Relaxed surfaces of Sc4Ge3 (I-43d)

Miller indices refer to the conventional cell with roughly a = 8.3 Å. A slab's termination, or an adsorbate's site, needn't be the most stable one. Unless it was free, the lattice is the bulk crystal's, which may come from another functional.

A (100) slab (18 Ge and 24 Sc atoms), relaxed in r2SCAN with the first 17 atoms held:
42
Lattice="8.2565 0 0 0 8.2565 0 0 0 26.8151" pbc="T T F"
Sc 0.562 0.562 11.109
Sc 7.694 3.566 11.109
Ge 0 6.192 11.578
Sc 2.627 5.63 12.048
Sc 5.63 6.755 12.048
Ge 3.096 0 12.61
Ge 5.16 4.128 12.61
Sc 5.63 1.502 13.173
Sc 2.627 2.627 13.173
Ge 0 2.064 13.642
Sc 7.694 4.691 14.112
Sc 0.562 7.694 14.112
Ge 2.064 5.16 14.674
Ge 6.192 7.224 14.674
Sc 4.691 4.691 15.237
Sc 3.566 7.694 15.237
Ge 4.128 2.064 15.706
Ge 4.128 2.064 7.525
Sc 6.691 1.65 8.048
Sc 1.565 2.478 8.048
Ge 7.524 4.156 8.395
Ge 0.732 8.228 8.395
Sc 1.516 5.69 9.108
Sc 6.741 6.695 9.108
Ge 4.128 6.192 9.638
Sc 3.557 0.533 9.797
Sc 4.699 3.595 9.797
Ge 6.168 1.005 10.593
Ge 2.088 3.124 10.593
Sc 6.757 1.541 16.176
Sc 1.5 2.587 16.176
Ge 7.254 4.207 16.749
Ge 1.003 8.177 16.749
Sc 1.577 5.588 17.336
Sc 6.68 6.797 17.336
Ge 4.128 6.192 17.747
Sc 3.647 0.571 18.147
Sc 4.609 3.557 18.147
Ge 6.194 1.319 18.935
Ge 2.062 2.809 18.935
Sc 0.447 0.575 19.191
Sc 7.809 3.553 19.191

A (411) slab (36 Ge and 48 Sc atoms), relaxed in r2SCAN with the first 33 atoms held:
84
Lattice="11.6764 0 0 -5.8382 12.3847 0 0 0 26.9291" pbc="T T F"
Sc 9.553 2.252 11.342
Sc 6.634 8.444 11.342
Ge 4.379 9.977 11.386
Ge -2.189 7.568 11.629
Sc 5.838 12.259 11.695
Sc 2.919 1.127 12.138
Ge 0.73 2.752 12.116
Sc -0.795 5.004 12.315
Sc 2.124 11.196 12.315
Ge 1.46 6.536 12.359
Ge 8.028 4.128 12.602
Sc 0 8.819 12.668
Sc -2.919 10.071 13.111
Ge -0.73 11.697 13.089
Sc 6.634 1.564 13.288
Ge 4.379 3.096 13.332
Sc 3.715 7.756 13.288
Ge 9.487 0.688 13.575
Sc 5.838 5.379 13.641
Sc -2.919 6.631 14.084
Ge 6.568 8.256 14.062
Sc 2.124 4.316 14.261
Sc 5.043 10.508 14.261
Ge -4.379 12.041 14.305
Ge 2.189 9.633 14.548
Sc 0 1.939 14.614
Ge -0.73 4.816 15.035
Sc 8.757 3.191 15.057
Sc 3.715 0.876 15.234
Sc 0.795 7.068 15.234
Ge -1.46 8.6 15.278
Ge 3.649 6.192 15.521
Sc 0 10.883 15.587
Sc 3.968 3.659 7.729
Ge 6.553 4.178 8.16
Sc 8.671 2.55 8.421
Sc 5.167 6.431 8.537
Ge 7.274 8.054 8.492
Sc 1.991 0.232 8.647
Ge 2.37 5.603 8.614
Ge 10.951 0.624 8.862
Sc 5.79 10.193 8.931
Sc 2.882 11.365 9.337
Sc 0.756 3.045 9.405
Ge -1.449 4.442 9.49
Sc -2.211 9.114 9.502
Ge 3.586 2.017 9.67
Sc 0.083 6.653 9.797
Ge 0.628 9.57 9.855
Sc 8.021 5.762 10.164
Sc 2.884 7.996 10.204
Ge 7.347 1.017 10.376
Sc -0.72 11.936 10.402
Sc 5.873 3.329 10.696
Ge -3.63 11.026 10.66
Sc 2.942 4.596 11.16
Ge 5.132 6.199 11.187
Ge 6.589 1.356 15.942
Sc 5.069 3.637 16.225
Ge 7.29 5.141 16.215
Sc -3.718 9.769 16.265
Sc 2.946 12.06 16.268
Ge 2.158 2.814 16.557
Sc 5.837 7.397 16.553
Ge 5.177 10.301 16.948
Sc 0.756 0.214 17.036
Sc -2.073 6.363 17.081
Ge 10.222 1.76 17.153
Sc 2.876 8.636 17.258
Sc -0.101 4.033 17.582
Ge -2.404 11.735 17.697
Sc 7.936 2.943 18.041
Sc 3.037 5.325 18.031
Ge 0.672 6.745 17.987
Ge 1.363 10.668 18.126
Sc -0.853 9.159 18.16
Sc 5.8 0.465 18.312
Ge -3.516 8.07 18.513
Sc 3.094 1.839 18.77
Ge 5.275 3.233 19.01
Sc 6.746 5.673 19.083
Ge 4.514 7.222 19.107
Ge -2.228 4.74 19.227
Sc 5.992 9.309 19.236
